Relaxed structures from a DFT study of C on O's site next to Nb on Hf's site in HfO2 (P21/c); at a 4-fold site of O

They can include metastable forms, forms that only their symmetry keeps from distorting, and reference structures, such as a clean host or a free molecule. Many lattices were held, and may come from another functional. Learned potentials proposed many of the starting structures, and made any amorphous part.

A supercell with the defect (1 C, 31 Hf, 1 Nb and 63 O atoms, charge -1), relaxed in r2SCAN:
96
Lattice="1.7293 0 -10.4475 9.3624 0 5.2101 -5.1136 -10.3633 0.0068" pbc="T T T"
O -1.324 -8.621 -9.632
Hf 0.408 -2.368 -9.354
Hf -2.488 -10.148 -8.929
O 4.36 -0.849 -8.67
O -0.771 -6.049 -8.641
O 1.052 -9.026 -7.945
O 1.04 -3.846 -7.938
O 1.56 -1.339 -7.776
O 1.539 -6.52 -7.718
O -1.733 -9.492 -7.041
O 3.358 -4.344 -7.02
Hf 5.08 -5.4 -6.758
Hf 5.089 -0.223 -6.757
Hf -0.026 -5.4 -6.74
Hf 2.183 -7.997 -6.306
Hf 2.165 -2.776 -6.299
Hf 7.301 -2.808 -6.315
O 3.955 -1.762 -6.068
O -1.205 -6.909 -6.019
O 3.912 -6.919 -6.04
O 5.736 -9.104 -5.358
O 0.618 -9.117 -5.329
O 0.617 -3.965 -5.326
O 5.737 -3.926 -5.341
O 1.108 -6.462 -5.102
O 6.221 -6.434 -5.123
O 6.236 -1.256 -5.114
C 1.193 -1.168 -5.072
O -2.193 -8.692 -4.433
O 2.937 -8.648 -4.416
O 2.96 -3.483 -4.416
O 8.047 -3.463 -4.426
Hf -0.47 -7.572 -4.132
Hf 4.66 -7.555 -4.148
Hf 4.648 -2.37 -4.149
Hf -0.418 -2.333 -4.143
Nb -3.4 -10.199 -3.79
Hf 1.765 -10.153 -3.68
Hf 1.755 -4.964 -3.703
Hf 6.868 -4.963 -3.71
O -1.642 -6.068 -3.412
O 3.478 -6.06 -3.423
O 8.587 -0.88 -3.418
O 3.467 -0.827 -3.442
O 0.179 -9.026 -2.719
O 5.316 -9.028 -2.741
O 0.197 -3.844 -2.716
O 5.302 -3.847 -2.734
O 0.675 -6.519 -2.5
O 5.792 -6.517 -2.513
O 0.674 -1.323 -2.463
O 5.768 -1.335 -2.514
O -2.626 -9.516 -1.763
O 2.491 -9.49 -1.792
O 2.5 -4.317 -1.806
O 7.612 -4.319 -1.817
Hf -0.885 -5.397 -1.523
Hf 4.225 -5.394 -1.531
Hf 4.201 -0.206 -1.534
Hf 9.374 -0.214 -1.508
Hf 1.327 -7.99 -1.082
Hf 6.439 -7.994 -1.112
Hf 1.321 -2.808 -1.089
Hf 6.443 -2.803 -1.09
O -2.065 -6.905 -0.809
O 3.035 -6.882 -0.805
O 3.054 -1.742 -0.826
O 8.126 -1.701 -0.824
O -0.247 -9.101 -0.109
O 4.835 -8.988 -0.146
O -0.247 -3.924 -0.106
O 4.852 -3.914 -0.119
O 0.24 -6.429 0.117
O 5.371 -6.408 0.095
O 0.244 -1.255 0.104
O 5.352 -1.249 0.106
O 2.063 -8.627 0.817
O 7.183 -3.475 0.777
O 2.06 -3.445 0.816
Hf -1.324 -7.553 1.088
Hf 3.803 -7.55 1.078
Hf 3.794 -2.374 1.077
Hf 0.895 -10.146 1.525
Hf 0.893 -4.957 1.54
Hf 6.015 -4.95 1.508
O 2.616 -6.036 1.793
O 7.7 -0.884 1.815
O 4.437 -9.071 2.451
O 4.44 -3.85 2.494
O 4.923 -6.538 2.709
O 4.926 -1.339 2.717
O 1.63 -9.497 3.422
O 6.753 -4.314 3.41
Hf 8.471 -0.223 3.684
Hf 5.584 -8.008 4.109
O 7.29 -1.723 4.414

A supercell with the defect (1 C, 31 Hf, 1 Nb and 63 O atoms, charge -1), relaxed in HSE06:
96
Lattice="1.7293 0 -10.4475 9.3624 0 5.2101 -5.1136 -10.3633 0.0068" pbc="T T T"
O -1.313 -8.639 -9.65
Hf 0.404 -2.367 -9.354
Hf -2.484 -10.149 -8.929
O 4.349 -0.866 -8.653
O -0.783 -6.066 -8.623
O 1.063 -9.029 -7.953
O 1.05 -3.848 -7.946
O 1.549 -1.337 -7.768
O 1.527 -6.519 -7.709
O -1.724 -9.478 -7.057
O 3.37 -4.327 -7.039
Hf 5.076 -5.402 -6.758
Hf 5.085 -0.224 -6.756
Hf -0.031 -5.401 -6.74
Hf 2.186 -7.998 -6.305
Hf 2.169 -2.778 -6.299
Hf 7.306 -2.809 -6.315
O 3.947 -1.749 -6.054
O -1.218 -6.893 -6.001
O 3.899 -6.9 -6.02
O 5.747 -9.102 -5.367
O 0.627 -9.116 -5.338
O 0.63 -3.964 -5.335
O 5.748 -3.924 -5.35
O 1.095 -6.464 -5.093
O 6.208 -6.435 -5.113
O 6.225 -1.258 -5.106
C 1.19 -1.165 -5.062
O -2.187 -8.711 -4.45
O 2.948 -8.665 -4.433
O 2.969 -3.498 -4.434
O 8.058 -3.48 -4.444
Hf -0.476 -7.573 -4.132
Hf 4.655 -7.553 -4.147
Hf 4.642 -2.368 -4.149
Hf -0.421 -2.33 -4.14
Nb -3.4 -10.202 -3.795
Hf 1.77 -10.154 -3.679
Hf 1.759 -4.963 -3.704
Hf 6.872 -4.962 -3.71
O -1.653 -6.084 -3.394
O 3.467 -6.075 -3.405
O 8.576 -0.897 -3.399
O 3.453 -0.841 -3.429
O 0.189 -9.028 -2.728
O 5.326 -9.03 -2.748
O 0.208 -3.845 -2.724
O 5.313 -3.849 -2.742
O 0.663 -6.518 -2.491
O 5.781 -6.516 -2.504
O 0.667 -1.32 -2.457
O 5.756 -1.333 -2.507
O -2.615 -9.498 -1.782
O 2.5 -9.474 -1.809
O 2.511 -4.3 -1.824
O 7.623 -4.302 -1.833
Hf -0.889 -5.398 -1.522
Hf 4.221 -5.394 -1.53
Hf 4.195 -0.205 -1.537
Hf 9.371 -0.213 -1.505
Hf 1.332 -7.99 -1.082
Hf 6.444 -7.996 -1.111
Hf 1.325 -2.809 -1.089
Hf 6.449 -2.802 -1.09
O -2.077 -6.887 -0.791
O 3.024 -6.866 -0.788
O 3.044 -1.725 -0.809
O 8.12 -1.687 -0.804
O 4.844 -8.985 -0.151
O -0.237 -9.099 -0.117
O -0.236 -3.922 -0.115
O 4.864 -3.91 -0.128
O 0.228 -6.431 0.126
O 5.358 -6.407 0.104
O 0.234 -1.256 0.111
O 5.343 -1.25 0.114
O 2.073 -8.643 0.799
O 2.072 -3.462 0.797
O 7.194 -3.489 0.761
Hf -1.329 -7.552 1.089
Hf 3.8 -7.551 1.077
Hf 3.791 -2.373 1.076
Hf 0.899 -10.144 1.524
Hf 0.898 -4.957 1.54
Hf 6.021 -4.948 1.507
O 2.605 -6.054 1.812
O 7.692 -0.897 1.832
O 4.45 -9.078 2.439
O 4.452 -3.852 2.485
O 4.911 -6.539 2.718
O 4.916 -1.337 2.725
O 1.641 -9.479 3.404
O 6.764 -4.298 3.393
Hf 8.468 -0.222 3.683
Hf 5.591 -8.011 4.108
O 7.28 -1.705 4.433

A supercell with the defect (1 C, 31 Hf, 1 Nb and 63 O atoms, charge -1), relaxed in PBEsol:
96
Lattice="1.7293 0 -10.4475 9.3624 0 5.2101 -5.1136 -10.3633 0.0068" pbc="T T T"
O -1.319 -8.625 -9.638
Hf 0.409 -2.364 -9.354
Hf -2.49 -10.144 -8.93
O 4.357 -0.85 -8.668
O -0.775 -6.051 -8.639
O 1.053 -9.026 -7.944
O 1.038 -3.845 -7.936
O 1.56 -1.339 -7.777
O 1.538 -6.521 -7.72
O -1.73 -9.491 -7.043
O 3.359 -4.345 -7.021
Hf 5.081 -5.404 -6.757
Hf 5.091 -0.229 -6.756
Hf -0.024 -5.406 -6.74
Hf 2.18 -8.002 -6.306
Hf 2.159 -2.78 -6.298
Hf 7.298 -2.814 -6.316
O 3.951 -1.762 -6.067
O -1.209 -6.909 -6.016
O 3.91 -6.919 -6.039
O 5.736 -9.105 -5.355
O 0.618 -9.118 -5.327
O 0.615 -3.966 -5.324
O 5.735 -3.927 -5.339
O 1.107 -6.461 -5.104
O 6.221 -6.434 -5.124
O 6.235 -1.256 -5.116
C 1.2 -1.172 -5.073
O -2.192 -8.693 -4.432
O 2.939 -8.648 -4.417
O 2.959 -3.481 -4.417
O 8.048 -3.465 -4.428
Hf -0.467 -7.567 -4.131
Hf 4.661 -7.55 -4.147
Hf 4.647 -2.363 -4.148
Hf -0.41 -2.325 -4.145
Nb -3.402 -10.185 -3.785
Hf 1.764 -10.149 -3.679
Hf 1.753 -4.958 -3.703
Hf 6.865 -4.958 -3.711
O -1.644 -6.067 -3.411
O 3.476 -6.058 -3.422
O 8.585 -0.882 -3.415
O 3.462 -0.824 -3.445
O 0.18 -9.025 -2.717
O 5.315 -9.027 -2.737
O 0.198 -3.841 -2.714
O 5.302 -3.845 -2.732
O 0.674 -6.52 -2.502
O 5.792 -6.519 -2.514
O 0.678 -1.318 -2.468
O 5.765 -1.335 -2.516
O -2.628 -9.519 -1.775
O 2.494 -9.491 -1.792
O 2.502 -4.317 -1.807
O 7.615 -4.319 -1.819
Hf -0.882 -5.401 -1.523
Hf 4.228 -5.399 -1.53
Hf 4.204 -0.211 -1.535
Hf 9.381 -0.221 -1.504
Hf 1.327 -7.996 -1.083
Hf 6.438 -8.001 -1.111
Hf 1.318 -2.812 -1.09
Hf 6.442 -2.808 -1.09
O -2.067 -6.906 -0.809
O 3.035 -6.884 -0.804
O 3.052 -1.741 -0.825
O 8.123 -1.697 -0.82
O -0.247 -9.103 -0.109
O 4.838 -8.996 -0.136
O -0.247 -3.925 -0.105
O 4.853 -3.915 -0.117
O 0.239 -6.428 0.115
O 5.371 -6.409 0.094
O 0.243 -1.254 0.101
O 5.352 -1.248 0.103
O 2.064 -8.625 0.817
O 7.188 -3.474 0.776
O 2.062 -3.444 0.813
Hf -1.321 -7.548 1.088
Hf 3.805 -7.545 1.079
Hf 3.796 -2.369 1.078
Hf 0.894 -10.141 1.524
Hf 0.891 -4.951 1.54
Hf 6.014 -4.944 1.507
O 2.614 -6.035 1.794
O 7.7 -0.881 1.816
O 4.438 -9.071 2.453
O 4.44 -3.849 2.496
O 4.921 -6.538 2.708
O 4.926 -1.339 2.714
O 1.631 -9.497 3.421
O 6.755 -4.314 3.409
Hf 8.472 -0.228 3.684
Hf 5.581 -8.013 4.109
O 7.288 -1.723 4.415

A supercell with the defect (1 C, 31 Hf, 1 Nb and 63 O atoms, charge -1), relaxed in RPBE:
96
Lattice="1.7293 0 -10.4475 9.3624 0 5.2101 -5.1136 -10.3633 0.0068" pbc="T T T"
O -1.346 -8.584 -9.601
Hf 0.411 -2.368 -9.357
Hf -2.49 -10.146 -8.931
O -0.747 -6.011 -8.678
O 4.384 -0.812 -8.707
O 1.036 -9.021 -7.934
O 1.022 -3.839 -7.928
O 1.578 -1.342 -7.784
O 1.554 -6.524 -7.73
O -1.752 -9.522 -7.013
O 3.331 -4.381 -6.982
Hf 5.082 -5.398 -6.758
Hf 5.093 -0.222 -6.757
Hf -0.022 -5.4 -6.742
Hf 2.18 -7.996 -6.305
Hf 2.159 -2.773 -6.298
Hf 7.296 -2.808 -6.313
O 3.938 -6.957 -6.078
O -1.183 -6.943 -6.053
O 3.973 -1.793 -6.102
O 0.604 -9.122 -5.318
O 5.72 -9.109 -5.348
O 0.599 -3.966 -5.315
O 5.719 -3.93 -5.329
O 1.123 -6.455 -5.113
O 6.238 -6.43 -5.135
O 6.249 -1.251 -5.124
C 1.209 -1.168 -5.082
O -2.213 -8.663 -4.398
O 2.914 -8.61 -4.379
O 2.937 -3.449 -4.381
O 8.022 -3.426 -4.39
Hf -0.466 -7.572 -4.134
Hf 4.665 -7.555 -4.15
Hf 4.648 -2.367 -4.149
Hf -0.405 -2.33 -4.149
Nb -3.405 -10.196 -3.787
Hf 1.763 -10.153 -3.677
Hf 1.751 -4.964 -3.702
Hf 6.863 -4.962 -3.709
O 3.502 -6.024 -3.458
O 3.481 -0.796 -3.474
O 8.612 -0.842 -3.455
O -1.62 -6.034 -3.447
O 0.163 -9.022 -2.707
O 5.3 -9.024 -2.73
O 0.181 -3.837 -2.706
O 5.286 -3.841 -2.722
O 0.691 -6.525 -2.511
O 5.809 -6.522 -2.524
O 0.695 -1.322 -2.479
O 5.78 -1.338 -2.524
O 2.47 -9.528 -1.754
O 2.476 -4.355 -1.77
O 7.588 -4.355 -1.782
O -2.655 -9.557 -1.732
Hf -0.88 -5.397 -1.525
Hf 4.23 -5.395 -1.532
Hf 4.203 -0.207 -1.535
Hf 9.384 -0.217 -1.506
Hf 1.324 -7.992 -1.081
Hf 6.436 -7.997 -1.108
Hf 1.318 -2.808 -1.088
Hf 6.439 -2.804 -1.088
O 3.078 -1.781 -0.861
O 8.152 -1.736 -0.862
O -2.041 -6.943 -0.847
O 3.059 -6.919 -0.839
O -0.263 -9.107 -0.099
O 4.824 -9.003 -0.129
O -0.262 -3.929 -0.096
O 4.837 -3.922 -0.107
O 0.256 -6.425 0.106
O 5.389 -6.409 0.086
O 0.259 -1.25 0.092
O 5.367 -1.245 0.095
O 7.164 -3.438 0.812
O 2.039 -8.59 0.856
O 2.035 -3.407 0.852
Hf -1.32 -7.552 1.086
Hf 3.804 -7.548 1.08
Hf 3.797 -2.374 1.077
Hf 0.89 -10.146 1.527
Hf 0.887 -4.956 1.542
Hf 6.012 -4.948 1.51
O 2.64 -5.995 1.757
O 7.721 -0.851 1.78
O 4.422 -9.066 2.462
O 4.424 -3.844 2.506
O 4.938 -6.539 2.699
O 4.941 -1.343 2.707
O 6.729 -4.351 3.446
O 1.604 -9.536 3.459
Hf 8.474 -0.224 3.681
Hf 5.579 -8.008 4.108
O 7.314 -1.761 4.377
